Relaxed point defects in In3P2O8 (I-43d)

Each is one defect in a periodic cell, named by the atoms that it adds and removes. Nearby atoms may have rearranged, and its site needn't be the most stable one. Unless it was free, the lattice is the bulk crystal's, which may come from another functional.

S in place of one P atom (In12O32P7S, charge +1), loosely relaxed in r2SCAN:
52
Lattice="5.5825 5.5825 -5.5825 5.5825 5.5825 5.5825 5.5825 -5.5825 -5.5825" pbc="T T T"
O 10.817 1.288 -9.729
In 11.218 2.884 -8.261
O 8.813 1.378 -7.067
O 7.051 3.188 -6.991
O 6.877 -4.14 -5.933
In 8.332 -0.043 -5.604
In 11.145 2.75 -5.624
In 8.472 -2.676 -5.534
In 5.632 2.671 -5.514
O 10.753 0.404 -5.187
O 11.558 5.166 -5.179
O 7.026 5.235 -4.297
O 6.009 -1.363 -4.227
O 12.615 2.341 -4.174
O 9.69 3.234 -4.195
O 7.934 1.418 -4.146
O 14.355 4.179 -4.114
P 8.856 2.307 -3.304
P 13.446 3.27 -3.28
O 12.578 7.02 -3.237
In 5.531 2.774 -2.868
In 11.129 5.553 -2.832
In 8.483 5.637 -2.697
O 9.756 1.467 -2.391
O 3.193 2.372 -2.371
O 7.953 3.209 -2.392
O 12.547 4.094 -2.353
P 13.47 7.857 -2.312
P 8.895 8.892 -2.271
O 7.965 -1.357 -1.473
O 5.986 1.321 -1.402
O 5.133 4.231 -1.395
O 6.929 6.005 -1.369
O 9.695 7.961 -1.357
O 4.181 -0.448 -1.341
P 5.065 0.482 -0.514
O 9.826 4.184 -0.451
P 6.064 5.07 -0.52
O 11.569 5.978 -0.414
In 8.363 2.725 -0.054
In 8.246 0.062 0.05
O 4.229 1.359 0.42
O 6.918 4.195 0.398
S 0.534 0.533 0.527
P 10.657 5.062 0.483
O 9.773 5.979 1.328
O 2.402 2.403 2.401
O 8.791 3.184 2.366
O 4.225 4.107 2.379
In 5.637 5.63 2.672
In 8.312 5.525 2.773
O 5.261 5.256 5.247

S in place of one P atom (In12O32P7S, charge -1), loosely relaxed in r2SCAN:
52
Lattice="5.5825 5.5825 -5.5825 5.5825 5.5825 5.5825 5.5825 -5.5825 -5.5825" pbc="T T T"
O 8.736 1.441 -7.004
In 8.116 -0.047 -5.682
In 11.07 2.536 -5.627
O 11.604 5.177 -5.259
O 10.762 0.325 -5.143
S 6.177 6.162 -4.987
O 12.633 2.359 -4.196
O 14.367 4.188 -4.229
O 5.345 -4.087 -4.093
O 5.963 -1.181 -4.131
O 7.943 1.399 -4.13
O 9.758 3.154 -4.128
O 7.078 5.332 -4.074
P 8.884 2.237 -3.259
P 13.489 3.301 -3.343
O 7.98 -3.181 -3.184
O 12.557 7.041 -3.232
In 11.119 5.483 -3.057
In 5.793 2.845 -2.912
In 5.876 -2.589 -2.616
In 8.553 5.883 -2.583
O 9.763 1.337 -2.385
O 3.225 2.41 -2.44
O 12.606 4.164 -2.429
O 7.996 3.132 -2.349
P 13.405 7.901 -2.29
O 7.735 -1.329 -1.744
O 6.07 1.277 -1.517
O 4.166 -0.365 -1.365
O 5.21 4.226 -1.425
O 12.512 8.779 -1.406
O 9.419 7.733 -1.331
O 7.035 5.965 -1.179
P 5.135 0.517 -0.581
P 6.096 5.006 -0.455
O 9.803 4.166 -0.372
O 11.491 6.025 -0.401
In 8.391 0.025 -0.219
O 1.507 1.473 -0.243
In 10.95 8.379 0.023
In 8.426 2.673 0.201
In 2.992 2.961 0.292
O 4.411 1.457 0.378
O 6.858 4.065 0.474
P 10.587 5.131 0.515
O 9.65 6.061 1.28
O 4.251 3.834 2.149
O 8.722 3.223 2.404
In 5.611 5.359 2.793
In 8.254 5.793 2.845
P 3.396 3.397 3.396
O 4.437 4.432 4.431

S in place of one P atom (In12O32P7S, atomic moments summing to 0.8 μB), loosely relaxed in r2SCAN:
52
Lattice="5.5825 5.5825 -5.5825 5.5825 5.5825 5.5825 5.5825 -5.5825 -5.5825" pbc="T T T"
O 10.939 1.37 -9.553
O 8.77 1.483 -7.031
O 6.997 -4.037 -5.809
In 8.176 -0.01 -5.701
In 11.055 2.57 -5.583
O 10.717 0.355 -5.157
O 11.583 5.142 -5.233
S 6.251 6.188 -4.907
O 5.971 -1.295 -4.252
O 12.651 2.337 -4.208
O 14.371 4.186 -4.192
O 7.941 1.424 -4.15
O 9.747 3.194 -4.079
O 7.215 5.323 -4.138
P 13.499 3.268 -3.332
O 12.593 7.017 -3.262
O 7.977 -3.167 -3.174
P 8.861 2.249 -3.243
In 11.165 5.461 -3.037
In 5.693 2.8 -2.889
In 5.87 -2.527 -2.6
In 8.584 5.907 -2.494
O 9.739 1.343 -2.375
O 3.248 2.368 -2.45
O 12.605 4.102 -2.4
O 7.953 3.112 -2.319
P 13.422 7.913 -2.332
P 8.971 -2.178 -2.182
O 7.738 -1.334 -1.693
O 12.512 8.782 -1.455
O 4.199 -0.419 -1.394
O 6.037 1.299 -1.443
O 5.159 4.225 -1.412
O 9.458 7.744 -1.341
O 6.952 6.008 -1.24
O 10.047 10.042 -1.112
P 5.105 0.481 -0.554
O 9.754 4.233 -0.458
P 6.051 5.039 -0.477
O 11.526 6.014 -0.439
In 8.4 0.026 -0.159
In 11.009 8.377 0.015
In 8.365 2.705 0.08
In 3.026 2.987 0.301
O 4.314 1.365 0.409
O 6.852 4.126 0.448
P 10.61 5.113 0.459
O 9.727 6.04 1.288
O 4.229 3.886 2.166
O 8.715 3.25 2.352
In 5.607 5.399 2.809
In 8.284 5.701 2.78

S in place of one P atom (In12O32P7S, charge +1), loosely relaxed in HSE06:
52
Lattice="5.5825 5.5825 -5.5825 5.5825 5.5825 5.5825 5.5825 -5.5825 -5.5825" pbc="T T T"
O 10.844 1.291 -9.72
In 11.219 2.876 -8.263
O 8.8 1.369 -7.059
O 7.042 3.17 -6.978
O 5.976 0.385 -5.974
O 6.88 -4.132 -5.906
In 8.329 -0.044 -5.605
In 11.143 2.745 -5.625
In 8.468 -2.676 -5.537
In 5.63 2.659 -5.516
O 10.778 0.391 -5.196
O 11.549 5.189 -5.192
O 7.036 5.259 -4.292
O 5.999 -1.372 -4.216
O 7.948 1.408 -4.151
O 12.61 2.361 -4.182
O 9.697 3.218 -4.204
O 14.336 4.196 -4.125
P 8.869 2.294 -3.312
P 13.437 3.286 -3.289
O 12.568 7.015 -3.22
In 5.518 2.777 -2.859
In 11.117 5.556 -2.838
In 8.486 5.637 -2.702
O 9.771 1.453 -2.41
O 3.179 2.39 -2.386
O 7.97 3.195 -2.406
O 12.534 4.104 -2.369
P 13.46 7.849 -2.301
O 7.976 -1.35 -1.471
O 5.966 1.328 -1.407
O 5.146 4.231 -1.399
O 6.945 5.996 -1.378
O 4.171 -0.438 -1.343
O 9.694 7.972 -1.35
P 5.048 0.495 -0.52
P 6.082 5.064 -0.532
O 9.824 4.173 -0.439
In 8.364 2.722 -0.065
In 8.236 0.07 0.044
O 4.217 1.372 0.412
O 6.928 4.186 0.381
S 0.541 0.536 0.534
P 10.649 5.048 0.495
O 9.766 5.961 1.336
O 2.415 2.414 2.413
O 8.78 3.17 2.382
O 4.236 4.11 2.39
In 5.651 5.627 2.661
In 8.305 5.514 2.775
P 3.321 3.32 3.319
O 5.277 5.269 5.263

S in place of one P atom (In12O32P7S, atomic moments summing to 0.8 μB), loosely relaxed in HSE06:
52
Lattice="5.5825 5.5825 -5.5825 5.5825 5.5825 5.5825 5.5825 -5.5825 -5.5825" pbc="T T T"
O 10.838 1.275 -9.7
In 11.331 2.865 -8.284
P 7.901 2.317 -7.898
O 8.903 1.533 -7.067
O 7.013 3.185 -7.001
O 6.779 -4.234 -5.976
In 11.106 2.764 -5.663
In 8.353 0.029 -5.617
In 5.665 2.659 -5.487
O 10.841 0.437 -5.206
O 11.619 5.117 -5.232
S 6.075 6.067 -5.05
O 12.611 2.352 -4.268
O 7.02 5.237 -4.288
O 6.017 -1.341 -4.215
O 7.863 1.574 -4.167
O 9.73 3.249 -4.18
O 14.317 4.208 -4.118
P 8.849 2.349 -3.307
P 13.423 3.247 -3.34
O 12.628 6.965 -3.177
O 7.998 7.962 -3.095
In 5.432 2.771 -2.847
In 11.153 5.532 -2.775
In 8.514 5.653 -2.746
O 9.72 1.409 -2.469
O 3.191 2.32 -2.504
O 12.51 4.01 -2.386
O 8.028 3.259 -2.348
P 8.93 8.892 -2.242
O 8.014 -1.293 -1.521
O 5.145 4.299 -1.448
O 6.985 6.001 -1.394
O 4.184 -0.448 -1.339
O 5.913 1.379 -1.342
O 9.684 7.99 -1.279
P 6.096 5.088 -0.562
P 5.063 0.45 -0.473
O 9.852 4.139 -0.429
O 11.491 5.996 -0.417
O 10.765 10.757 -0.231
In 8.357 2.729 -0.07
In 8.261 0.074 0.043
In 2.908 2.867 0.045
O 6.906 4.175 0.347
O 4.24 1.21 0.547
P 10.644 5.049 0.495
O 9.741 5.938 1.335
O 8.707 3.251 2.316
O 4.292 4.034 2.391
In 5.642 5.623 2.601
In 8.302 5.521 2.792

S in place of one P atom (In12O32P7S, charge -1), loosely relaxed in HSE06:
52
Lattice="5.5825 5.5825 -5.5825 5.5825 5.5825 5.5825 5.5825 -5.5825 -5.5825" pbc="T T T"
O 8.721 1.427 -7.002
In 8.085 -0.053 -5.695
In 11.055 2.504 -5.633
O 11.588 5.204 -5.267
O 10.79 0.317 -5.157
S 6.191 6.178 -4.974
O 12.619 2.373 -4.215
O 14.35 4.194 -4.235
O 5.371 -4.081 -4.081
O 5.951 -1.186 -4.104
O 7.958 1.379 -4.143
O 9.757 3.137 -4.145
O 7.09 5.363 -4.069
P 13.474 3.304 -3.359
P 8.887 2.222 -3.274
O 7.998 -3.163 -3.164
O 12.54 7.027 -3.215
In 11.114 5.47 -3.088
In 5.816 2.853 -2.915
In 5.904 -2.593 -2.604
In 8.567 5.911 -2.585
O 3.204 2.412 -2.466
O 9.769 1.334 -2.4
O 7.996 3.108 -2.372
O 12.591 4.163 -2.448
P 13.392 7.887 -2.285
O 7.746 -1.333 -1.723
O 6.042 1.282 -1.534
O 4.137 -0.342 -1.353
O 5.234 4.235 -1.447
O 12.512 8.766 -1.399
O 9.44 7.744 -1.334
O 7.062 5.951 -1.183
O 10.021 10.015 -1.149
P 5.117 0.534 -0.586
P 6.115 4.999 -0.468
O 11.485 6.01 -0.374
O 9.815 4.142 -0.349
In 8.393 0.021 -0.217
O 1.51 1.49 -0.216
In 10.957 8.383 0.017
In 8.435 2.668 0.226
In 2.99 2.976 0.323
O 4.405 1.483 0.365
O 6.865 4.049 0.45
P 10.583 5.116 0.534
O 9.635 6.036 1.285
O 4.248 3.855 2.159
O 8.701 3.2 2.405
In 5.603 5.363 2.797
In 8.248 5.818 2.851
P 3.414 3.415 3.413
